Relaxed surfaces of Ti2W3As9Sb (C2/m)

Miller indices refer to the conventional cell with roughly a = 13.6 Å, b = 3.4 Å, c = 23.6 Å, beta = 99.6°. A slab's termination, or an adsorbate's site, needn't be the most stable one. Unless it was free, the lattice is the bulk crystal's, which may come from another functional.

A (001) slab (18 As, 2 Sb, 4 Ti and 6 W atoms), relaxed in RPBE with the first 15 atoms held:
30
Lattice="3.4002 0 0 -1.7001 6.8889 0 0 0 36.2293" pbc="T T F"
Sb 0 2.142 5.968
As 1.7 4.935 6.223
Ti 1.7 0.005 7.047
W 0 4.163 8.118
As 1.7 2.189 8.49
As 1.7 6.083 8.938
As 0 4.384 10.768
As 1.7 1.433 11.007
W 1.7 6.386 11.641
W 1.7 3.525 12.609
As 0 1.59 13.243
As 0 5.528 13.482
As 1.7 3.858 15.333
As 0 0.824 15.652
W 0 5.753 16.172
Ti 0 3.027 17.253
Sb 1.7 0.957 18.021
As 1.7 4.931 18.132
As 0 3.252 20.066
As 1.7 0.173 20.533
W 1.7 5.125 20.953
Ti 1.7 2.328 22.034
As 0 0.333 22.704
As 0 4.348 22.863
As 1.7 2.623 24.72
As 1.7 6.544 25.159
Ti 0 4.572 25.652
W 0 1.832 26.559
As 0 6.859 27.325
As 1.7 3.535 27.597

A (001) slab with H added as an adsorbate (36 As, 1 H, 4 Sb, 8 Ti and 12 W atoms), relaxed in RPBE with the first 30 atoms held:
61
Lattice="6.8004 0 0 -1.7001 6.8889 0 0 0 36.2293" pbc="T T F"
Sb 0 2.142 5.968
Sb 3.4 2.142 5.968
As 1.7 4.935 6.223
As 5.1 4.935 6.223
Ti 1.7 0.005 7.047
Ti 5.1 0.005 7.047
W 0 4.163 8.118
W 3.4 4.163 8.118
As 1.7 2.189 8.49
As 5.1 2.189 8.49
As 1.7 6.083 8.938
As 5.1 6.083 8.938
As 0 4.384 10.768
As 3.4 4.384 10.768
As 1.7 1.433 11.007
As 5.1 1.433 11.007
W 1.7 6.386 11.641
W 5.1 6.386 11.641
W 1.7 3.525 12.609
W 5.1 3.525 12.609
As 0 1.59 13.243
As 3.4 1.59 13.243
As 0 5.528 13.482
As 3.4 5.528 13.482
As 1.7 3.858 15.333
As 5.1 3.858 15.333
As 0 0.824 15.652
As 3.4 0.824 15.652
W 0 5.753 16.172
W 3.4 5.753 16.172
Ti 0.001 3.028 17.253
Ti 3.4 3.029 17.254
Sb 1.7 0.957 18.019
Sb 5.098 0.958 18.015
As 1.701 4.931 18.131
As 5.101 4.93 18.131
As -0.003 3.256 20.062
As 3.396 3.253 20.069
As 1.697 0.175 20.532
As 5.098 0.178 20.528
W 1.7 5.129 20.954
W 5.094 5.128 20.951
Ti 1.691 2.329 22.036
Ti 5.102 2.332 22.031
As -0.007 0.345 22.689
As 3.4 0.327 22.701
As -0.004 4.345 22.85
As 3.4 4.345 22.866
As 1.71 2.615 24.736
As 5.087 2.618 24.732
As 1.705 6.486 25.126
As 5.089 6.538 25.154
Ti -0.005 4.558 25.612
Ti 3.404 4.524 25.701
W -0.004 1.83 26.571
W 3.402 1.755 26.565
As -0.047 6.799 27.247
As 3.448 6.807 27.265
As 1.66 3.533 27.609
As 5.142 3.526 27.609
H 3.408 1.726 28.302

A (001) slab with H added as an adsorbate (36 As, 1 H, 4 Sb, 8 Ti and 12 W atoms), relaxed in RPBE with the first 30 atoms held:
61
Lattice="6.8004 0 0 -1.7001 6.8889 0 0 0 36.2293" pbc="T T F"
Sb 0 2.142 5.968
Sb 3.4 2.142 5.968
As 1.7 4.935 6.223
As 5.1 4.935 6.223
Ti 1.7 0.005 7.047
Ti 5.1 0.005 7.047
W 0 4.163 8.118
W 3.4 4.163 8.118
As 1.7 2.189 8.49
As 5.1 2.189 8.49
As 1.7 6.083 8.938
As 5.1 6.083 8.938
As 0 4.384 10.768
As 3.4 4.384 10.768
As 1.7 1.433 11.007
As 5.1 1.433 11.007
W 1.7 6.386 11.641
W 5.1 6.386 11.641
W 1.7 3.525 12.609
W 5.1 3.525 12.609
As 0 1.59 13.243
As 3.4 1.59 13.243
As 0 5.528 13.482
As 3.4 5.528 13.482
As 1.7 3.858 15.333
As 5.1 3.858 15.333
As 0 0.824 15.652
As 3.4 0.824 15.652
W 0 5.753 16.172
W 3.4 5.753 16.172
Ti 0.001 3.027 17.253
Ti 3.401 3.027 17.254
Sb 1.7 0.956 18.022
Sb 5.1 0.956 18.023
As 1.701 4.932 18.132
As 5.101 4.932 18.132
As 0.001 3.254 20.067
As 3.4 3.255 20.067
As 1.702 0.173 20.53
As 5.101 0.172 20.531
W 1.701 5.128 20.956
W 5.102 5.128 20.953
Ti 1.701 2.326 22.031
Ti 5.1 2.325 22.034
As 0.004 0.327 22.704
As 3.395 0.327 22.71
As 0.002 4.338 22.864
As 3.401 4.332 22.865
As 1.699 2.601 24.711
As 5.1 2.621 24.716
As 1.723 6.527 25.133
As 5.075 6.528 25.133
Ti -0.013 4.573 25.672
Ti 3.415 4.566 25.661
W -0.03 1.81 26.555
W 3.429 1.807 26.557
As -0.004 6.861 27.285
As 3.41 6.861 27.378
As 1.702 3.559 27.493
As 5.101 3.494 27.678
H 1.698 3.882 28.991

A (001) slab with CO added as an adsorbate (36 As, 1 C, 1 O, 4 Sb, 8 Ti and 12 W atoms), relaxed in RPBE with the first 30 atoms held:
62
Lattice="6.8004 0 0 -1.7001 6.8889 0 0 0 36.2293" pbc="T T F"
Sb 0 2.142 5.968
Sb 3.4 2.142 5.968
As 1.7 4.935 6.223
As 5.1 4.935 6.223
Ti 1.7 0.005 7.047
Ti 5.1 0.005 7.047
W 0 4.163 8.118
W 3.4 4.163 8.118
As 1.7 2.189 8.49
As 5.1 2.189 8.49
As 1.7 6.083 8.938
As 5.1 6.083 8.938
As 0 4.384 10.768
As 3.4 4.384 10.768
As 1.7 1.433 11.007
As 5.1 1.433 11.007
W 1.7 6.386 11.641
W 5.1 6.386 11.641
W 1.7 3.525 12.609
W 5.1 3.525 12.609
As 0 1.59 13.243
As 3.4 1.59 13.243
As 0 5.528 13.482
As 3.4 5.528 13.482
As 1.7 3.858 15.333
As 5.1 3.858 15.333
As 0 0.824 15.652
As 3.4 0.824 15.652
W 0 5.753 16.172
W 3.4 5.753 16.172
Ti -0.001 3.027 17.253
Ti 3.402 3.028 17.255
Sb 1.699 0.958 18.015
Sb 5.1 0.956 18.022
As 1.7 4.931 18.131
As 5.101 4.931 18.132
As -0.003 3.253 20.071
As 3.4 3.257 20.067
As 1.693 0.173 20.52
As 5.103 0.176 20.536
W 1.697 5.128 20.954
W 5.101 5.129 20.962
Ti 1.694 2.328 22.035
Ti 5.098 2.322 22.042
As 0.02 0.334 22.713
As 3.381 0.342 22.678
As 3.394 4.325 22.863
As 0.001 4.356 22.861
As 1.662 2.595 24.746
As 5.099 2.605 24.737
As 1.774 6.548 25.107
As 5.011 6.5 25.148
Ti 3.374 4.556 25.597
Ti -0.006 4.508 25.669
W 3.414 1.834 26.561
W -0.061 1.734 26.685
As 0.049 6.744 27.108
As 3.215 6.796 27.44
As 1.75 3.546 27.636
As 5.021 3.607 27.625
C -0.018 1.57 28.713
O 0.026 1.484 29.872

A (001) slab with CO added as an adsorbate (36 As, 1 C, 1 O, 4 Sb, 8 Ti and 12 W atoms), relaxed in RPBE with the first 30 atoms held:
62
Lattice="6.8004 0 0 -1.7001 6.8889 0 0 0 36.2293" pbc="T T F"
As 1.7 3.523 6.138
As 5.1 3.523 6.138
As 0 6.842 6.427
As 3.4 6.842 6.427
W 0 1.816 7.171
W 3.4 1.816 7.171
Ti 0 4.568 8.078
Ti 3.4 4.568 8.078
As 1.7 6.542 8.603
As 5.1 6.542 8.603
As 1.7 2.615 9.002
As 5.1 2.615 9.002
As 0 4.323 10.855
As 3.4 4.323 10.855
As 0 0.353 11.068
As 3.4 0.353 11.068
Ti 1.7 2.323 11.68
Ti 5.1 2.323 11.68
W 1.7 5.135 12.762
W 5.1 5.135 12.762
As 1.7 0.179 13.228
As 5.1 0.179 13.228
As 0 3.26 13.653
As 3.4 3.26 13.653
As 1.7 4.933 15.599
As 5.1 4.933 15.599
Sb 1.7 0.961 15.725
Sb 5.1 0.961 15.725
Ti 0 3.03 16.474
Ti 3.4 3.03 16.474
W 0.001 5.753 17.564
W 3.398 5.753 17.565
As 0.001 0.823 18.091
As 3.4 0.826 18.092
As 1.699 3.854 18.394
As 5.1 3.854 18.392
As 0.004 5.502 20.243
As 3.396 5.503 20.245
As -0.003 1.576 20.515
As 3.393 1.583 20.514
W 1.689 3.523 21.107
W 5.105 3.527 21.097
W 1.692 6.389 22.102
W 5.105 6.379 22.104
As 1.697 1.426 22.805
As 5.104 1.428 22.782
As 3.395 4.385 22.948
As -0.002 4.394 22.96
As 1.692 6.075 24.816
As 5.099 6.085 24.813
As 1.694 2.181 25.304
As 5.099 2.177 25.258
W -0.007 4.16 25.619
W 3.399 4.151 25.585
Ti 3.396 6.881 26.694
Ti 1.698 0.003 26.775
As 1.723 4.868 27.513
As 5.07 4.882 27.505
Sb -0.051 2.186 27.826
Sb 3.44 2.204 27.815
C 1.707 0.018 28.898
O 0.011 6.846 30.056
